Relaxed crystal structures

TiGe (Pnma), relaxed in LDA:
{"group": "Pnma", "cell": {"a": 6.555, "b": 3.682, "c": 5.028}, "sites": [["Ti", "4c", 0.1775, 0.25, 0.1349], ["Ge", "4c", 0.0498, 0.25, 0.6605]]}
